Relaxed structures from a DFT study of Si(OEt)4 adsorbed on TiN(111), with a full layer of O in the places of the next N, and H on one O in three

They can include metastable forms and reference structures, such as a clean host or a free molecule. Learned potentials proposed many of the starting structures, and made any amorphous part.

A slab (C8H27N63O46SiTi84), relaxed in r2SCAN+rVV10 with the first 84 atoms held:
229
Lattice="13.6884 0 0 -6.8442 11.8545 0 0 0 34" pbc="T T F"
O 4.563 0 5
O 1.629 0.565 5
O 12.385 1.129 5
O 9.452 1.694 5
O 6.518 2.258 5
O 3.585 2.822 5
O 0.652 3.387 5
O -2.281 3.951 5
O 8.474 4.516 5
O 5.541 5.08 5
O 2.607 5.645 5
O -0.326 6.21 5
O -3.259 6.774 5
O 7.496 7.338 5
O 4.563 7.903 5
O 1.63 8.467 5
O -1.304 9.032 5
O -4.237 9.597 5
O 6.518 10.161 5
O 3.585 10.726 5
O 0.652 11.29 5
Ti 9.126 0 5.95
Ti 6.192 0.565 5.95
Ti 3.259 1.129 5.95
Ti 0.326 1.694 5.95
Ti 11.081 2.258 5.95
Ti 8.148 2.822 5.95
Ti 5.215 3.387 5.95
Ti 2.281 3.951 5.95
Ti -0.652 4.516 5.95
Ti 10.103 5.08 5.95
Ti 7.17 5.645 5.95
Ti 4.237 6.21 5.95
Ti 1.304 6.774 5.95
Ti -1.63 7.338 5.95
Ti -4.563 7.903 5.95
Ti 6.192 8.467 5.95
Ti 3.259 9.032 5.95
Ti 0.326 9.597 5.95
Ti -2.607 10.161 5.95
Ti -5.541 10.726 5.95
Ti 5.215 11.29 5.95
N 0 0 7.17
N 10.755 0.565 7.17
N 7.822 1.129 7.17
N 4.889 1.694 7.17
N 1.956 2.258 7.17
N -0.978 2.822 7.17
N 9.777 3.387 7.17
N 6.844 3.951 7.17
N 3.911 4.516 7.17
N 0.978 5.08 7.17
N -1.956 5.645 7.17
N 8.8 6.21 7.17
N 5.867 6.774 7.17
N 2.933 7.338 7.17
N 0 7.903 7.17
N -2.933 8.467 7.17
N 7.822 9.032 7.17
N 4.889 9.597 7.17
N 1.956 10.161 7.17
N -0.978 10.726 7.17
N -3.911 11.29 7.17
Ti 4.563 0 8.389
Ti 1.629 0.565 8.389
Ti 12.385 1.129 8.389
Ti 9.452 1.694 8.389
Ti 6.518 2.258 8.389
Ti 3.585 2.822 8.389
Ti 0.652 3.387 8.389
Ti -2.281 3.951 8.389
Ti 8.474 4.516 8.389
Ti 5.541 5.08 8.389
Ti 2.607 5.645 8.389
Ti -0.326 6.21 8.389
Ti -3.259 6.774 8.389
Ti 7.496 7.338 8.389
Ti 4.563 7.903 8.389
Ti 1.63 8.467 8.389
Ti -1.304 9.032 8.389
Ti -4.237 9.597 8.389
Ti 6.518 10.161 8.389
Ti 3.585 10.726 8.389
Ti 0.652 11.29 8.389
N 9.124 0.001 9.614
N 6.2 0.567 9.613
N 3.262 1.126 9.613
N 0.326 1.694 9.613
N 11.088 2.258 9.614
N 8.149 2.82 9.613
N 5.214 3.39 9.615
N 2.29 3.951 9.615
N -0.648 4.51 9.611
N 10.101 5.081 9.611
N 7.175 5.645 9.613
N 4.238 6.205 9.615
N 1.304 6.774 9.613
N -1.621 7.338 9.609
N 9.126 7.898 9.609
N 6.19 8.469 9.613
N 3.265 9.031 9.614
N 0.329 9.592 9.611
N -2.608 10.165 9.61
N -5.534 10.727 9.612
N 5.217 11.286 9.613
Ti 10.76 0.563 10.835
Ti 4.895 1.692 10.835
Ti 1.962 2.255 10.842
Ti -0.97 2.819 10.85
Ti 9.782 3.383 10.837
Ti 6.849 3.953 10.841
Ti 0.985 5.076 10.835
Ti -1.951 5.641 10.825
Ti 8.803 6.208 10.849
Ti 5.871 6.77 10.836
Ti 2.935 7.336 10.842
Ti 0.008 7.902 10.849
Ti -2.929 8.466 10.819
Ti 7.824 9.031 10.83
Ti 1.96 10.157 10.839
Ti -0.972 10.727 10.828
Ti -6.837 11.851 10.838
Ti 7.828 1.131 10.851
Ti 3.917 4.515 10.852
Ti 4.892 9.595 10.851
Ti -3.905 11.292 10.85
N 1.646 0.553 12.073
N 12.392 1.139 12.07
N 9.443 1.688 12.068
N 6.533 2.249 12.069
N 3.592 2.83 12.074
N 0.644 3.38 12.069
N -2.27 3.941 12.064
N 8.479 4.529 12.072
N 5.537 5.078 12.075
N 2.616 5.637 12.075
N -0.316 6.217 12.061
N -3.267 6.767 12.052
N 7.507 7.326 12.065
N 4.568 7.913 12.07
N 1.619 8.46 12.072
N -1.289 9.024 12.054
N -4.231 9.607 12.058
N 6.512 10.157 12.067
N 3.599 10.715 12.069
N 0.658 11.297 12.068
N -2.289 11.852 12.065
Ti 6.121 0.533 13.245
Ti 5.28 3.333 13.249
Ti -0.636 4.592 13.241
Ti 10.161 5.031 13.246
Ti -1.699 7.313 13.226
Ti -4.542 7.973 13.232
Ti 6.258 8.417 13.241
Ti -2.545 10.107 13.234
Ti 2.347 11.802 13.248
Ti 3.276 1.201 13.265
Ti 0.392 1.639 13.251
Ti 11.007 2.23 13.252
Ti 8.169 2.901 13.253
Ti 2.205 3.926 13.254
Ti 7.105 5.619 13.271
Ti 4.257 6.286 13.252
Ti 1.361 6.729 13.269
Ti 3.182 9.004 13.255
Ti 0.346 9.662 13.258
Ti -5.61 10.702 13.255
Ti 5.233 11.367 13.251
O -1.947 5.644 14.248
O -2.925 8.463 14.244
O 10.762 0.562 14.272
O 4.901 1.689 14.271
O 1.963 2.256 14.275
O 9.791 3.388 14.271
O 6.851 3.947 14.275
O 0.976 5.076 14.277
O 5.874 6.776 14.274
O 2.941 7.334 14.274
O 7.832 9.025 14.259
O 1.96 10.162 14.271
O -0.975 10.722 14.262
O -6.838 11.848 14.273
O 7.827 1.126 14.384
O -0.974 2.822 14.384
O 3.917 4.513 14.386
O 8.832 6.228 14.393
O -0.023 7.905 14.374
O 4.895 9.592 14.383
O -3.893 11.261 14.392
H 7.832 1.131 15.346
H -0.978 2.816 15.346
H 3.92 4.51 15.348
H 8.974 6.384 15.342
H -0.324 7.873 15.308
H 4.886 9.587 15.345
H -3.79 11.112 15.344
H 4.676 0.582 16.378
H -0.146 5.869 16.43
H 7.001 7.018 16.432
H -2.451 4.917 16.474
H 8.239 9.162 16.463
O -1.424 7.434 16.659
H -0.667 10.486 16.664
O -4.115 7.667 16.97
O -2.601 9.83 16.965
C -0.871 6.201 17.177
C 8.389 8.442 17.27
C 4.94 0.241 17.38
C -1.921 5.136 17.401
C 7.206 7.512 17.383
Si -2.643 8.251 17.372
C -1.484 10.646 17.373
H 5.765 0.866 17.732
H 6.313 8.08 17.656
H -1.433 4.222 17.754
H 4.09 0.395 18.049
H -0.344 6.432 18.107
H -2.641 5.439 18.164
H 7.378 6.755 18.151
H -5.153 8.995 18.203
H -1.155 10.332 18.37
O -2.345 8.048 18.966
H -3.801 10.247 19.631
H -4.216 7.756 19.8
C -3.246 8.199 20.053
C -3.402 9.652 20.455
H -2.436 10.073 20.739
H -2.834 7.621 20.884
H -4.081 9.742 21.305

A slab (C8H27N63O46SiTi84), relaxed in r2SCAN+rVV10 with the first 84 atoms held:
229
Lattice="13.6884 0 0 -6.8442 11.8545 0 0 0 34" pbc="T T F"
O 4.563 0 5
O 1.629 0.565 5
O 12.385 1.129 5
O 9.452 1.694 5
O 6.518 2.258 5
O 3.585 2.822 5
O 0.652 3.387 5
O -2.281 3.951 5
O 8.474 4.516 5
O 5.541 5.08 5
O 2.607 5.645 5
O -0.326 6.21 5
O -3.259 6.774 5
O 7.496 7.338 5
O 4.563 7.903 5
O 1.63 8.467 5
O -1.304 9.032 5
O -4.237 9.597 5
O 6.518 10.161 5
O 3.585 10.726 5
O 0.652 11.29 5
Ti 9.126 0 5.95
Ti 6.192 0.565 5.95
Ti 3.259 1.129 5.95
Ti 0.326 1.694 5.95
Ti 11.081 2.258 5.95
Ti 8.148 2.822 5.95
Ti 5.215 3.387 5.95
Ti 2.281 3.951 5.95
Ti -0.652 4.516 5.95
Ti 10.103 5.08 5.95
Ti 7.17 5.645 5.95
Ti 4.237 6.21 5.95
Ti 1.304 6.774 5.95
Ti -1.63 7.338 5.95
Ti -4.563 7.903 5.95
Ti 6.192 8.467 5.95
Ti 3.259 9.032 5.95
Ti 0.326 9.597 5.95
Ti -2.607 10.161 5.95
Ti -5.541 10.726 5.95
Ti 5.215 11.29 5.95
N 0 0 7.17
N 10.755 0.565 7.17
N 7.822 1.129 7.17
N 4.889 1.694 7.17
N 1.956 2.258 7.17
N -0.978 2.822 7.17
N 9.777 3.387 7.17
N 6.844 3.951 7.17
N 3.911 4.516 7.17
N 0.978 5.08 7.17
N -1.956 5.645 7.17
N 8.8 6.21 7.17
N 5.867 6.774 7.17
N 2.933 7.338 7.17
N 0 7.903 7.17
N -2.933 8.467 7.17
N 7.822 9.032 7.17
N 4.889 9.597 7.17
N 1.956 10.161 7.17
N -0.978 10.726 7.17
N -3.911 11.29 7.17
Ti 4.563 0 8.389
Ti 1.629 0.565 8.389
Ti 12.385 1.129 8.389
Ti 9.452 1.694 8.389
Ti 6.518 2.258 8.389
Ti 3.585 2.822 8.389
Ti 0.652 3.387 8.389
Ti -2.281 3.951 8.389
Ti 8.474 4.516 8.389
Ti 5.541 5.08 8.389
Ti 2.607 5.645 8.389
Ti -0.326 6.21 8.389
Ti -3.259 6.774 8.389
Ti 7.496 7.338 8.389
Ti 4.563 7.903 8.389
Ti 1.63 8.467 8.389
Ti -1.304 9.032 8.389
Ti -4.237 9.597 8.389
Ti 6.518 10.161 8.389
Ti 3.585 10.726 8.389
Ti 0.652 11.29 8.389
N 9.125 0.003 9.616
N 6.201 0.564 9.617
N 3.264 1.123 9.612
N 0.324 1.694 9.611
N 11.085 2.257 9.613
N 8.148 2.817 9.616
N 5.215 3.386 9.613
N 2.29 3.95 9.608
N -0.653 4.511 9.607
N 10.099 5.081 9.612
N 7.176 5.644 9.614
N 4.241 6.205 9.61
N 1.303 6.778 9.608
N -1.623 7.34 9.611
N -4.561 7.899 9.613
N 6.191 8.469 9.614
N 3.266 9.035 9.612
N 0.329 9.595 9.612
N -2.607 10.162 9.614
N -5.534 10.726 9.614
N 5.216 11.288 9.614
Ti 10.76 0.567 10.843
Ti 4.897 1.689 10.838
Ti 1.961 2.253 10.826
Ti -0.975 2.82 10.849
Ti 9.781 3.382 10.838
Ti 6.845 3.948 10.842
Ti 3.919 4.514 10.849
Ti 0.982 5.078 10.813
Ti -1.956 5.644 10.826
Ti 5.871 6.771 10.837
Ti 2.94 7.34 10.825
Ti 0.005 7.905 10.848
Ti -2.928 8.463 10.837
Ti 7.826 9.03 10.836
Ti 1.961 10.161 10.838
Ti -0.97 10.721 10.842
Ti -6.838 11.851 10.838
Ti 7.828 1.127 10.855
Ti 8.802 6.207 10.851
Ti 4.894 9.599 10.851
Ti -3.903 11.288 10.851
N 0.644 3.38 12.048
N 2.62 5.636 12.048
N -0.321 6.219 12.049
N 1.642 0.554 12.066
N 12.389 1.143 12.073
N 9.449 1.691 12.079
N 6.526 2.251 12.079
N 3.596 2.83 12.065
N -2.273 3.938 12.064
N 8.478 4.526 12.071
N 5.53 5.07 12.072
N -3.267 6.769 12.065
N 7.509 7.327 12.069
N 4.57 7.912 12.065
N 1.62 8.466 12.064
N -1.285 9.021 12.072
N -4.231 9.606 12.069
N 6.51 10.155 12.069
N 3.6 10.717 12.07
N 0.658 11.294 12.079
N -2.289 11.848 12.07
Ti 3.273 1.207 13.247
Ti 0.382 1.646 13.244
Ti 2.211 3.925 13.223
Ti -0.634 4.587 13.223
Ti 10.171 5.03 13.243
Ti 4.256 6.274 13.246
Ti 1.365 6.721 13.225
Ti -1.694 7.315 13.245
Ti -4.545 7.979 13.249
Ti 6.257 8.414 13.249
Ti 3.187 9.001 13.243
Ti -2.542 10.105 13.246
Ti 6.116 0.536 13.256
Ti 11.014 2.234 13.281
Ti 8.168 2.9 13.255
Ti 5.271 3.338 13.277
Ti 7.091 5.618 13.253
Ti 0.346 9.665 13.278
Ti -5.615 10.697 13.252
Ti 5.235 11.368 13.252
Ti 2.347 11.799 13.253
O 0.983 5.078 14.24
O 0.012 0.001 14.273
O 10.765 0.56 14.279
O 4.889 1.686 14.275
O 1.961 2.263 14.258
O 9.784 3.393 14.276
O 6.851 3.95 14.277
O -1.942 5.639 14.258
O 5.866 6.773 14.275
O 2.935 7.329 14.252
O -2.926 8.459 14.27
O 7.829 9.028 14.273
O 1.971 10.151 14.277
O -0.974 10.719 14.277
O 7.828 1.125 14.389
O -0.943 2.849 14.38
O 3.876 4.523 14.377
O 8.805 6.206 14.384
O 0.015 7.861 14.385
O 4.892 9.592 14.385
O -3.905 11.286 14.383
H -0.733 3.039 15.314
H 3.571 4.616 15.301
H 8.793 6.197 15.345
H 0.07 7.604 15.324
H 4.888 9.596 15.347
H -3.892 11.275 15.345
H 7.829 1.122 15.351
H 12.995 1.182 16.516
H 2.886 7.968 16.451
H -1.823 8.236 16.468
H 1.655 2.021 16.588
H -1.928 5.755 16.557
O 2.538 5.299 16.695
O 0.408 3.644 16.776
H 4.43 6.043 16.771
O 0.04 6.304 16.829
C 0.918 2.394 17.303
Si 1.023 5.072 17.266
C -1.333 6.301 17.292
C 3.514 6.128 17.361
C 3.092 7.578 17.448
C -1.816 7.724 17.433
C -0.223 1.419 17.472
H -2.84 7.73 17.812
H 0.156 0.482 17.887
H 3.897 8.161 17.904
H 2.199 7.707 18.062
H -1.189 8.285 18.129
H -0.976 1.819 18.153
H 1.407 2.582 18.262
H -1.389 5.773 18.251
H 3.706 5.707 18.354
O 1.089 4.985 18.898
H 0.435 6.887 19.398
C 0.94 6.026 19.852
H 1.935 6.36 20.17
H -0.846 5.202 20.73
C 0.153 5.516 21.038
H 0.657 4.659 21.487
H 0.054 6.297 21.793

A slab (C8H27N63O46SiTi84), relaxed in r2SCAN+rVV10 with the first 84 atoms held:
229
Lattice="13.6884 0 0 -6.8442 11.8545 0 0 0 34" pbc="T T F"
O 4.563 0 5
O 1.629 0.565 5
O 12.385 1.129 5
O 9.452 1.694 5
O 6.518 2.258 5
O 3.585 2.822 5
O 0.652 3.387 5
O -2.281 3.951 5
O 8.474 4.516 5
O 5.541 5.08 5
O 2.607 5.645 5
O -0.326 6.21 5
O -3.259 6.774 5
O 7.496 7.338 5
O 4.563 7.903 5
O 1.63 8.467 5
O -1.304 9.032 5
O -4.237 9.597 5
O 6.518 10.161 5
O 3.585 10.726 5
O 0.652 11.29 5
Ti 9.126 0 5.95
Ti 6.192 0.565 5.95
Ti 3.259 1.129 5.95
Ti 0.326 1.694 5.95
Ti 11.081 2.258 5.95
Ti 8.148 2.822 5.95
Ti 5.215 3.387 5.95
Ti 2.281 3.951 5.95
Ti -0.652 4.516 5.95
Ti 10.103 5.08 5.95
Ti 7.17 5.645 5.95
Ti 4.237 6.21 5.95
Ti 1.304 6.774 5.95
Ti -1.63 7.338 5.95
Ti -4.563 7.903 5.95
Ti 6.192 8.467 5.95
Ti 3.259 9.032 5.95
Ti 0.326 9.597 5.95
Ti -2.607 10.161 5.95
Ti -5.541 10.726 5.95
Ti 5.215 11.29 5.95
N 0 0 7.17
N 10.755 0.565 7.17
N 7.822 1.129 7.17
N 4.889 1.694 7.17
N 1.956 2.258 7.17
N -0.978 2.822 7.17
N 9.777 3.387 7.17
N 6.844 3.951 7.17
N 3.911 4.516 7.17
N 0.978 5.08 7.17
N -1.956 5.645 7.17
N 8.8 6.21 7.17
N 5.867 6.774 7.17
N 2.933 7.338 7.17
N 0 7.903 7.17
N -2.933 8.467 7.17
N 7.822 9.032 7.17
N 4.889 9.597 7.17
N 1.956 10.161 7.17
N -0.978 10.726 7.17
N -3.911 11.29 7.17
Ti 4.563 0 8.389
Ti 1.629 0.565 8.389
Ti 12.385 1.129 8.389
Ti 9.452 1.694 8.389
Ti 6.518 2.258 8.389
Ti 3.585 2.822 8.389
Ti 0.652 3.387 8.389
Ti -2.281 3.951 8.389
Ti 8.474 4.516 8.389
Ti 5.541 5.08 8.389
Ti 2.607 5.645 8.389
Ti -0.326 6.21 8.389
Ti -3.259 6.774 8.389
Ti 7.496 7.338 8.389
Ti 4.563 7.903 8.389
Ti 1.63 8.467 8.389
Ti -1.304 9.032 8.389
Ti -4.237 9.597 8.389
Ti 6.518 10.161 8.389
Ti 3.585 10.726 8.389
Ti 0.652 11.29 8.389
N 9.124 0 9.614
N 6.199 0.564 9.613
N 3.26 1.125 9.613
N 0.327 1.693 9.613
N 11.089 2.256 9.611
N 8.147 2.817 9.611
N 5.213 3.388 9.613
N 2.29 3.951 9.613
N -0.647 4.51 9.608
N 10.1 5.081 9.608
N 7.175 5.645 9.613
N 4.241 6.205 9.615
N 1.305 6.777 9.612
N -1.622 7.342 9.609
N 9.126 7.9 9.611
N 6.191 8.469 9.614
N 3.266 9.032 9.614
N 0.329 9.594 9.613
N -2.609 10.165 9.612
N -5.535 10.727 9.615
N 5.217 11.285 9.614
Ti 0.004 -0.001 10.841
Ti 10.759 0.562 10.836
Ti 4.894 1.69 10.835
Ti 1.96 2.256 10.838
Ti -0.971 2.819 10.848
Ti 9.78 3.38 10.824
Ti 6.847 3.95 10.836
Ti 0.987 5.077 10.83
Ti -1.951 5.644 10.816
Ti 8.802 6.209 10.848
Ti 5.876 6.77 10.842
Ti 2.938 7.337 10.838
Ti 0.007 7.904 10.849
Ti -2.929 8.468 10.828
Ti 7.827 9.031 10.838
Ti 1.96 10.155 10.841
Ti -0.973 10.725 10.837
Ti 7.825 1.127 10.85
Ti 3.917 4.514 10.852
Ti 4.895 9.595 10.854
Ti -3.905 11.29 10.851
N -2.269 3.942 12.048
N 1.636 0.56 12.077
N 12.395 1.14 12.072
N 9.444 1.685 12.062
N 6.531 2.245 12.067
N 3.593 2.834 12.07
N 0.646 3.377 12.066
N 8.476 4.526 12.063
N 5.54 5.077 12.075
N 2.622 5.635 12.068
N -0.318 6.219 12.053
N -3.267 6.769 12.051
N 7.51 7.324 12.073
N 4.57 7.913 12.072
N 1.619 8.463 12.072
N -1.288 9.024 12.065
N -4.232 9.606 12.067
N 6.51 10.155 12.071
N 3.599 10.715 12.071
N 0.657 11.293 12.075
N -2.291 11.85 12.068
Ti 11.018 2.231 13.241
Ti 8.171 2.895 13.24
Ti 5.284 3.333 13.249
Ti -0.634 4.586 13.228
Ti 10.167 5.029 13.226
Ti 1.364 6.726 13.244
Ti -1.698 7.307 13.229
Ti -4.548 7.969 13.247
Ti -2.545 10.105 13.242
Ti 2.345 11.8 13.25
Ti 6.116 0.534 13.253
Ti 3.278 1.209 13.25
Ti 0.383 1.649 13.278
Ti 2.206 3.928 13.25
Ti 7.106 5.617 13.278
Ti 4.258 6.285 13.252
Ti 6.26 8.414 13.251
Ti 3.184 9.002 13.255
Ti 0.342 9.666 13.273
Ti -5.616 10.698 13.254
Ti 5.232 11.369 13.254
O 9.787 3.387 14.248
O -1.952 5.64 14.242
O 10.758 0.568 14.273
O 4.896 1.691 14.272
O 1.966 2.26 14.275
O 6.858 3.94 14.274
O 0.979 5.079 14.262
O 5.875 6.772 14.277
O 2.939 7.331 14.272
O -2.92 8.46 14.255
O 7.835 9.028 14.274
O 1.964 10.158 14.277
O -0.978 10.721 14.274
O -6.837 11.85 14.277
O 7.828 1.128 14.384
O -0.993 2.853 14.376
O 3.918 4.512 14.385
O 8.842 6.196 14.387
O -0.017 7.87 14.389
O 4.894 9.593 14.385
O -3.905 11.287 14.384
H 7.822 1.135 15.347
H -1.172 3.115 15.303
H 3.93 4.502 15.347
H 9.085 6.139 15.33
H -0.141 7.693 15.334
H 4.895 9.59 15.348
H -3.901 11.3 15.346
H -3.137 8.233 16.402
H 10.979 1.962 16.483
H 8.936 3.403 16.478
H 1.707 7.316 16.455
H 8.107 7.794 16.589
O -2.086 3.891 16.666
H 0.892 4.986 16.674
O -3.398 6.249 16.895
O -0.744 6.215 16.936
C 10.861 2.772 17.207
C -3.528 7.651 17.238
Si -2.087 5.377 17.337
C 9.394 3.077 17.413
C 0.546 5.742 17.384
C 1.513 6.9 17.446
C 8.705 7.964 17.487
H 8.887 2.173 17.761
H 2.472 6.558 17.843
H -5.094 9.018 17.755
H 11.334 2.476 18.148
H 1.134 7.688 18.1
H -2.924 7.873 18.123
H 9.248 3.85 18.17
H 8.305 7.355 18.3
H 0.435 5.28 18.371
O -2.106 5.061 18.94
H -1.147 7.537 19.541
H -3.416 6.438 19.755
C -2.491 5.908 20.011
C -1.393 6.885 20.382
H -0.488 6.347 20.669
H -2.718 5.257 20.859
H -1.705 7.509 21.221

A slab (C8H27N63O46SiTi84), relaxed in r2SCAN+rVV10 with the first 84 atoms held:
229
Lattice="13.6884 0 0 -6.8442 11.8545 0 0 0 34" pbc="T T F"
O 4.563 0 5
O 1.629 0.565 5
O 12.385 1.129 5
O 9.452 1.694 5
O 6.518 2.258 5
O 3.585 2.822 5
O 0.652 3.387 5
O -2.281 3.951 5
O 8.474 4.516 5
O 5.541 5.08 5
O 2.607 5.645 5
O -0.326 6.21 5
O -3.259 6.774 5
O 7.496 7.338 5
O 4.563 7.903 5
O 1.63 8.467 5
O -1.304 9.032 5
O -4.237 9.597 5
O 6.518 10.161 5
O 3.585 10.726 5
O 0.652 11.29 5
Ti 9.126 0 5.95
Ti 6.192 0.565 5.95
Ti 3.259 1.129 5.95
Ti 0.326 1.694 5.95
Ti 11.081 2.258 5.95
Ti 8.148 2.822 5.95
Ti 5.215 3.387 5.95
Ti 2.281 3.951 5.95
Ti -0.652 4.516 5.95
Ti 10.103 5.08 5.95
Ti 7.17 5.645 5.95
Ti 4.237 6.21 5.95
Ti 1.304 6.774 5.95
Ti -1.63 7.338 5.95
Ti -4.563 7.903 5.95
Ti 6.192 8.467 5.95
Ti 3.259 9.032 5.95
Ti 0.326 9.597 5.95
Ti -2.607 10.161 5.95
Ti -5.541 10.726 5.95
Ti 5.215 11.29 5.95
N 0 0 7.17
N 10.755 0.565 7.17
N 7.822 1.129 7.17
N 4.889 1.694 7.17
N 1.956 2.258 7.17
N -0.978 2.822 7.17
N 9.777 3.387 7.17
N 6.844 3.951 7.17
N 3.911 4.516 7.17
N 0.978 5.08 7.17
N -1.956 5.645 7.17
N 8.8 6.21 7.17
N 5.867 6.774 7.17
N 2.933 7.338 7.17
N 0 7.903 7.17
N -2.933 8.467 7.17
N 7.822 9.032 7.17
N 4.889 9.597 7.17
N 1.956 10.161 7.17
N -0.978 10.726 7.17
N -3.911 11.29 7.17
Ti 4.563 0 8.389
Ti 1.629 0.565 8.389
Ti 12.385 1.129 8.389
Ti 9.452 1.694 8.389
Ti 6.518 2.258 8.389
Ti 3.585 2.822 8.389
Ti 0.652 3.387 8.389
Ti -2.281 3.951 8.389
Ti 8.474 4.516 8.389
Ti 5.541 5.08 8.389
Ti 2.607 5.645 8.389
Ti -0.326 6.21 8.389
Ti -3.259 6.774 8.389
Ti 7.496 7.338 8.389
Ti 4.563 7.903 8.389
Ti 1.63 8.467 8.389
Ti -1.304 9.032 8.389
Ti -4.237 9.597 8.389
Ti 6.518 10.161 8.389
Ti 3.585 10.726 8.389
Ti 0.652 11.29 8.389
N 9.125 0.001 9.612
N 6.199 0.564 9.612
N 3.26 1.124 9.612
N 0.325 1.694 9.613
N 11.088 2.257 9.613
N 8.15 2.818 9.611
N 5.213 3.388 9.612
N 2.288 3.951 9.613
N -0.65 4.512 9.612
N 10.102 5.083 9.612
N 7.177 5.646 9.613
N 4.239 6.206 9.612
N 1.303 6.776 9.613
N -1.622 7.339 9.613
N -4.561 7.9 9.612
N 6.191 8.469 9.613
N 3.266 9.033 9.614
N 0.328 9.592 9.613
N -2.609 10.162 9.613
N -5.535 10.725 9.614
N 5.217 11.285 9.613
Ti 10.76 0.561 10.835
Ti 4.892 1.688 10.83
Ti 1.96 2.256 10.834
Ti 9.783 3.385 10.83
Ti 6.849 3.95 10.83
Ti 0.983 5.078 10.833
Ti -1.951 5.644 10.833
Ti 5.872 6.771 10.835
Ti 2.938 7.338 10.835
Ti -2.928 8.464 10.836
Ti 7.826 9.029 10.837
Ti 1.962 10.158 10.836
Ti -0.975 10.724 10.834
Ti -6.839 11.851 10.835
Ti 7.828 1.127 10.851
Ti -0.972 2.821 10.851
Ti 3.916 4.515 10.851
Ti 8.805 6.211 10.851
Ti 0.006 7.903 10.852
Ti 4.895 9.594 10.853
Ti -3.907 11.288 10.851
N 1.643 0.553 12.069
N 12.393 1.138 12.067
N 9.444 1.686 12.064
N 6.531 2.249 12.06
N 3.59 2.832 12.065
N 0.644 3.381 12.067
N -2.268 3.942 12.063
N 8.48 4.523 12.064
N 5.533 5.075 12.064
N 2.62 5.634 12.067
N -0.32 6.22 12.068
N -3.268 6.769 12.067
N 7.51 7.328 12.069
N 4.569 7.914 12.07
N 1.622 8.462 12.069
N -1.291 9.022 12.068
N -4.231 9.605 12.071
N 6.51 10.155 12.07
N 3.595 10.717 12.073
N 0.66 11.299 12.067
N -2.288 11.849 12.067
Ti 6.132 0.543 13.248
Ti 3.28 1.205 13.248
Ti 0.392 1.639 13.25
Ti 11.009 2.231 13.243
Ti 5.278 3.332 13.239
Ti -0.632 4.593 13.247
Ti 10.167 5.026 13.241
Ti 7.098 5.617 13.245
Ti 4.256 6.286 13.25
Ti 1.37 6.72 13.248
Ti 0.344 9.674 13.248
Ti -2.542 10.108 13.248
Ti 8.168 2.886 13.251
Ti 2.206 3.923 13.251
Ti -1.706 7.31 13.252
Ti -4.544 7.979 13.257
Ti 6.257 8.411 13.251
Ti 3.182 9.005 13.254
Ti -5.617 10.697 13.254
Ti 5.231 11.368 13.251
Ti 2.337 11.81 13.265
O 10.763 0.566 14.273
O 4.898 1.694 14.267
O 1.965 2.254 14.27
O 9.787 3.385 14.261
O 6.852 3.942 14.261
O 0.984 5.077 14.27
O -1.951 5.639 14.27
O 5.874 6.764 14.275
O 2.941 7.334 14.273
O -2.925 8.466 14.272
O 7.828 9.028 14.273
O 1.959 10.159 14.275
O -0.972 10.725 14.269
O -6.838 11.852 14.271
O 7.826 1.134 14.365
O -0.974 2.82 14.376
O 3.917 4.51 14.372
O 8.805 6.197 14.384
O 0.005 7.899 14.382
O 4.894 9.594 14.384
O -3.904 11.288 14.384
H -0.99 2.843 15.339
H 3.914 4.514 15.337
H 8.81 6.155 15.347
H 0.01 7.886 15.344
H 4.894 9.597 15.346
H -3.899 11.287 15.347
H 7.759 1.19 15.357
H 4.875 0.721 16.447
H 10.281 2.042 16.415
H -2.477 4.346 16.446
H 6.442 4.33 16.37
H 0.081 11.14 16.433
H 4.474 5.755 16.931
O 7.454 1.178 16.96
H 4.106 4.027 17.244
C 10.273 2.62 17.344
H -1.361 3.254 17.309
C 11.328 3.702 17.32
C -0.13 11.823 17.257
C 5.231 0.239 17.36
C 6.186 4.548 17.41
O 8.984 3.235 17.501
C 4.719 4.883 17.544
H -2.143 11.146 17.494
H 6.802 5.391 17.741
Si 7.711 2.388 18.041
H 5.003 0.883 18.211
H 10.45 1.932 18.179
O 6.478 3.417 18.24
H -2.422 4.318 18.219
H 0.268 11.403 18.183
H 4.461 5.114 18.579
O 7.936 1.622 19.455
H 9.297 3.853 20.255
C 7.914 2.265 20.73
H 7.039 2.919 20.792
H 10.057 2.395 20.912
C 9.186 3.047 20.984
H 7.796 1.472 21.472
H 9.166 3.488 21.982
